Relaxed surfaces of Mg4Mo6O15 (Fmm2)

Miller indices refer to the conventional cell with roughly a = 8.2 Å, b = 11.6 Å, c = 11.6 Å. A slab's termination, or an adsorbate's site, needn't be the most stable one. Unless it was free, the lattice is the bulk crystal's, which may come from another functional.

A (010) slab (8 Mg, 12 Mo and 30 O atoms), relaxed in r2SCAN with the first 20 atoms held:
50
Lattice="7.0493 0 0 2.2781 6.671 0 0 0 26.2194" pbc="T T F"
Mo 1.111 0.794 11.51
O 4.773 0.783 11.642
O 7.03 2.437 11.64
O 2.283 4.264 11.642
O 4.578 5.865 11.64
Mo 8.28 5.922 11.568
Mg 5.73 4.098 11.744
O 0.027 0.019 12.99
O 6.943 4.965 13.065
Mg 3.61 0.061 13.154
O 2.279 1.63 13.243
Mg 1.224 3.397 13.154
O 4.691 3.355 13.318
Mg 1.066 0.763 14.565
O 4.669 0.928 14.666
O 6.963 2.53 14.669
Mo 3.617 2.587 14.74
O 2.387 4.118 14.666
O 4.645 5.772 14.669
Mo 5.774 4.13 14.798
O 7.006 5.011 7.441
O 9.32 6.666 7.442
Mg 3.555 0.051 7.508
Mg 1.197 3.348 7.508
O 4.786 0.817 8.789
O 6.983 2.452 8.75
Mg 5.881 4.206 8.847
O 2.32 4.265 8.789
O 4.577 5.816 8.75
Mo 1.077 0.77 8.885
Mo 8.301 5.937 8.866
O 2.234 1.598 10.178
O 4.755 3.401 10.194
Mo 5.856 1.544 10.253
Mo 3.354 5.043 10.253
O 7.062 5.051 10.25
O 0.094 0.067 16.13
O 2.418 1.73 16.113
Mo 5.699 1.726 16.109
Mo 3.475 4.835 16.109
O 6.98 4.992 16.071
Mo 5.872 4.2 17.32
Mg 1.198 0.857 17.522
O 4.651 1.042 17.489
O 6.88 2.558 17.526
O 2.489 4.064 17.489
O 4.644 5.684 17.526
Mo 3.45 2.468 17.94
O 4.64 3.319 18.917
O 2.285 1.634 18.95

A (113) slab (16 Mg, 24 Mo and 60 O atoms), relaxed in r2SCAN with the first 33 atoms held:
100
Lattice="7.1559 0 0 -0.1057 11.5984 0 0 0 27.8709" pbc="T T F"
O 7.136 1.433 12.228
Mg 3.597 1.515 12.17
O 7.05 10.227 12.212
Mo 3.585 4.493 12.27
O 6.987 7.222 12.301
O 6.969 4.447 12.367
Mo 3.597 7.149 12.385
Mg 3.472 10.129 12.383
Mg 1.103 3.031 13.032
O 4.68 0.12 13.091
O 4.72 3.024 13.132
O 4.66 8.637 13.106
Mo 5.815 7.265 13.847
O 2.396 4.436 13.935
Mo 5.756 4.526 13.945
O 2.432 7.205 13.935
O 2.35 1.461 14.03
Mg 5.928 1.452 14.045
O 2.284 10.271 14.035
O 0.02 2.952 14.702
Mo 3.644 5.809 14.674
O 7.004 5.863 14.747
O 0.063 0.088 14.84
Mo 3.453 0.053 14.945
O 7.05 8.717 14.867
O 4.7 4.471 15.535
Mg 1.141 7.358 15.492
O 4.637 1.466 15.624
O 4.681 7.275 15.55
Mo 1.129 10.335 15.593
Mo 1.247 1.394 15.708
Mg 1.122 4.373 15.706
O 4.513 10.29 15.69
O 6.762 6.481 7.083
O 0.127 1.245 7.28
O -0.002 10.036 7.361
O 1.573 4.316 7.87
O 4.879 2.542 8.07
Mo 3.201 3.38 8.071
Mo 0.908 6.04 8.141
Mo 0.956 11.419 8.138
O 4.19 4.959 8.168
O 4.844 11.413 8.175
O 4.893 8.597 8.327
Mg 5.165 6.719 8.46
Mo 6.162 1.177 8.809
O 2.35 1.56 8.885
O 2.134 7.126 8.928
Mo 6.065 10.022 8.967
O 2.297 10.244 9.02
Mg 5.759 4.026 9.154
Mg 3.619 0.091 9.585
O 6.819 5.779 9.644
Mg 3.423 8.654 9.588
O 7.094 2.755 9.702
O 0.047 8.71 9.876
O 4.87 1.29 10.529
Mo 1.057 1.445 10.486
O 4.624 7.118 10.645
O 4.716 10.217 10.573
Mo 0.96 10.26 10.657
O 4.729 4.366 10.765
Mg 1.107 7.238 10.801
Mo 6.146 0.006 11.328
O 2.426 0.061 11.301
O 2.413 8.69 11.366
O 2.353 2.903 11.533
O 2.393 5.829 11.514
Mo 5.789 5.816 11.615
Mg 5.795 8.89 16.326
O 2.248 5.944 16.416
O 2.262 8.851 16.448
O 2.305 2.875 16.469
O 0.081 1.453 17.238
Mo 3.454 1.477 17.162
O 7.032 7.369 17.214
O -0.064 10.244 17.221
Mo 3.297 10.347 17.245
Mg 3.52 7.261 17.316
O 7.112 4.544 17.434
O 4.679 8.85 18.009
Mo 1.26 0.095 18.055
O 4.622 0.1 18.171
O 4.601 2.944 18.274
Mo 0.898 5.823 18.356
O 4.767 6.02 18.408
Mg 6.027 1.534 18.77
Mo 6.12 7.194 18.849
O 2.369 1.52 18.88
O 2.323 7.301 18.919
O 2.075 10.059 18.92
Mg 5.827 10.264 18.885
Mo 5.69 4.304 19.223
O 7.104 0.076 19.504
Mg 2.956 3.295 19.542
O 1.795 4.791 19.485
O 6.821 3.118 19.806
Mo 1.326 8.534 19.767
O 6.623 8.734 20.045
O 4.472 4.295 20.495

A (110) slab (16 Mg, 24 Mo and 60 O atoms), relaxed in r2SCAN with the first 38 atoms held:
100
Lattice="7.1559 0 0 0 11.4675 0 0 0 27.2844" pbc="T T F"
O 0.082 5.701 11.499
Mo 3.465 5.807 11.507
O 0.02 8.666 11.542
O 7.03 2.932 11.644
Mo 3.585 0.074 11.678
O 6.969 11.435 11.687
O 2.31 7.13 12.333
O 2.331 4.332 12.358
Mg 5.947 4.423 12.401
Mo 5.803 1.287 12.502
O 2.413 1.396 12.48
O 2.396 10.066 12.452
Mo 5.756 10.102 12.535
Mg 1.122 2.762 13.273
O 4.7 2.779 13.273
O 4.7 5.638 13.273
Mg 1.122 8.496 13.273
O 4.7 8.693 13.273
Mo 3.597 1.287 14.044
Mo 3.644 10.102 14.011
O 6.987 1.396 14.066
Mg 3.453 4.423 14.145
O 7.004 10.066 14.094
O 7.07 4.332 14.188
O 7.09 7.13 14.213
Mo 5.815 0.074 14.868
O 2.37 2.932 14.902
O 2.432 11.435 14.859
O 2.163 5.701 15.047
Mo 5.935 5.807 15.039
O 2.224 8.666 15.004
O 4.66 1.396 15.694
O 4.681 10.066 15.719
O 4.746 4.332 15.813
O 4.763 7.13 15.841
Mg 1.141 10.157 15.762
Mo 0.95 4.368 15.895
Mo 0.997 7.021 15.862
O 5.747 11.193 6.741
O 2.009 10.975 7.205
O 0.392 1.684 7.426
O 2.237 4.446 7.429
Mo 5.648 1.658 7.491
O 2.165 7.229 7.467
Mg 3.931 10.388 7.49
Mo 0.187 10.959 7.691
O 3.889 0.889 7.967
O 4.867 3.199 8.178
Mo 1.26 5.764 8.308
O 4.569 5.89 8.314
O 4.4 8.73 8.342
Mo 2.083 1.175 8.523
Mo 3.401 4.455 9.017
Mo 3.305 7.236 8.99
O 7.114 9.932 9.083
O 7.149 4.361 9.16
O 7.116 7.137 9.163
O 2.24 2.833 9.541
Mg 5.889 5.79 9.798
Mg 5.743 8.679 9.852
Mg 5.855 2.843 9.96
O 2.24 8.568 9.97
O 2.291 0.112 10.05
Mo 1.353 4.348 10.626
O 4.641 7.132 10.643
O 4.751 4.406 10.689
Mo 1.255 7.063 10.691
Mg 1.139 10.15 10.768
O 4.733 1.435 10.852
O 4.733 10.112 10.872
Mg 3.453 2.772 16.631
Mg 3.471 8.455 16.639
O 7.068 8.531 16.637
O 7.14 11.384 16.728
O 7.059 2.974 16.761
Mo 5.912 4.484 17.326
O 2.169 7.12 17.423
Mo 5.973 7.063 17.387
O 2.225 4.295 17.461
Mg 5.883 10.122 17.46
O 2.42 9.996 17.632
O 2.308 1.43 17.664
O 4.765 8.693 18.213
O 4.708 2.855 18.289
O 4.805 5.702 18.32
Mo 1.038 5.744 18.372
Mg 6.675 2.333 18.634
Mo 1.168 11.343 18.589
O 4.743 0.018 18.659
O 7.062 4.281 18.998
O 6.99 7.124 19.132
O 7.102 10.035 19.134
Mo 3.388 1.347 19.187
Mg 3.504 4.377 19.204
Mo 3.498 10.149 19.262
O 0.57 1.137 19.693
O 2.171 5.664 19.785
Mg 5.97 8.647 19.89
O 3.131 2.613 20.36
O 4.183 9.393 20.697

A (110) slab (16 Mg, 24 Mo and 60 O atoms), relaxed in r2SCAN with the first 38 atoms held:
100
Lattice="7.1559 0 0 0 11.4675 0 0 0 27.2844" pbc="T T F"
O 0.082 5.701 11.499
Mo 3.465 5.807 11.507
O 0.02 8.666 11.542
O 7.03 2.932 11.644
Mo 3.585 0.074 11.678
O 6.969 11.435 11.687
O 2.31 7.13 12.333
O 2.331 4.332 12.358
Mg 5.947 4.423 12.401
Mo 5.803 1.287 12.502
O 2.413 1.396 12.48
O 2.396 10.066 12.452
Mo 5.756 10.102 12.535
Mg 1.122 2.762 13.273
O 4.7 2.779 13.273
O 4.7 5.638 13.273
Mg 1.122 8.496 13.273
O 4.7 8.693 13.273
Mo 3.597 1.287 14.044
Mo 3.644 10.102 14.011
O 6.987 1.396 14.066
Mg 3.453 4.423 14.145
O 7.004 10.066 14.094
O 7.07 4.332 14.188
O 7.09 7.13 14.213
Mo 5.815 0.074 14.868
O 2.37 2.932 14.902
O 2.432 11.435 14.859
O 2.163 5.701 15.047
Mo 5.935 5.807 15.039
O 2.224 8.666 15.004
O 4.66 1.396 15.694
O 4.681 10.066 15.719
O 4.746 4.332 15.813
O 4.763 7.13 15.841
Mg 1.141 10.157 15.762
Mo 0.95 4.368 15.895
Mo 0.997 7.021 15.862
O 5.714 11.184 6.751
O 1.992 10.956 7.241
O 0.425 1.663 7.33
O 2.253 4.444 7.428
Mo 5.652 1.641 7.523
O 2.168 7.23 7.46
Mg 3.915 10.41 7.51
Mo 0.162 10.957 7.686
O 3.849 0.936 7.924
O 4.891 3.209 8.2
Mo 1.267 5.774 8.306
O 4.569 5.887 8.307
O 4.395 8.738 8.344
Mo 2.042 1.184 8.51
Mo 3.415 4.459 8.99
Mo 3.301 7.249 8.994
O 7.1 9.947 9.096
O 0.006 4.369 9.169
O 7.118 7.139 9.162
O 2.234 2.841 9.554
Mg 5.891 5.79 9.793
Mg 5.743 8.684 9.85
O 2.317 0.109 10.032
Mg 5.859 2.838 9.967
O 2.235 8.576 9.966
Mo 1.356 4.35 10.635
O 4.64 7.132 10.633
O 4.748 4.41 10.686
Mo 1.255 7.07 10.694
Mg 1.139 10.164 10.763
O 4.729 1.437 10.857
O 4.732 10.11 10.875
Mg 3.453 2.771 16.63
Mg 3.471 8.455 16.638
O 7.068 8.53 16.637
O 7.141 11.384 16.73
O 7.058 2.974 16.76
Mo 5.912 4.484 17.326
O 2.169 7.12 17.423
Mo 5.973 7.063 17.387
O 2.225 4.294 17.46
Mg 5.883 10.122 17.46
O 2.421 9.996 17.633
O 2.308 1.43 17.664
O 4.766 8.692 18.213
O 4.708 2.855 18.288
O 4.805 5.701 18.32
Mo 1.038 5.744 18.371
Mg 6.675 2.332 18.633
Mo 1.168 11.343 18.59
O 4.743 0.019 18.658
O 7.062 4.28 18.997
O 6.99 7.123 19.132
O 7.102 10.035 19.135
Mo 3.387 1.347 19.187
Mg 3.504 4.376 19.205
Mo 3.499 10.149 19.263
O 0.571 1.138 19.693
O 2.171 5.663 19.784
Mg 5.97 8.646 19.891
O 3.13 2.614 20.36
O 4.184 9.392 20.698
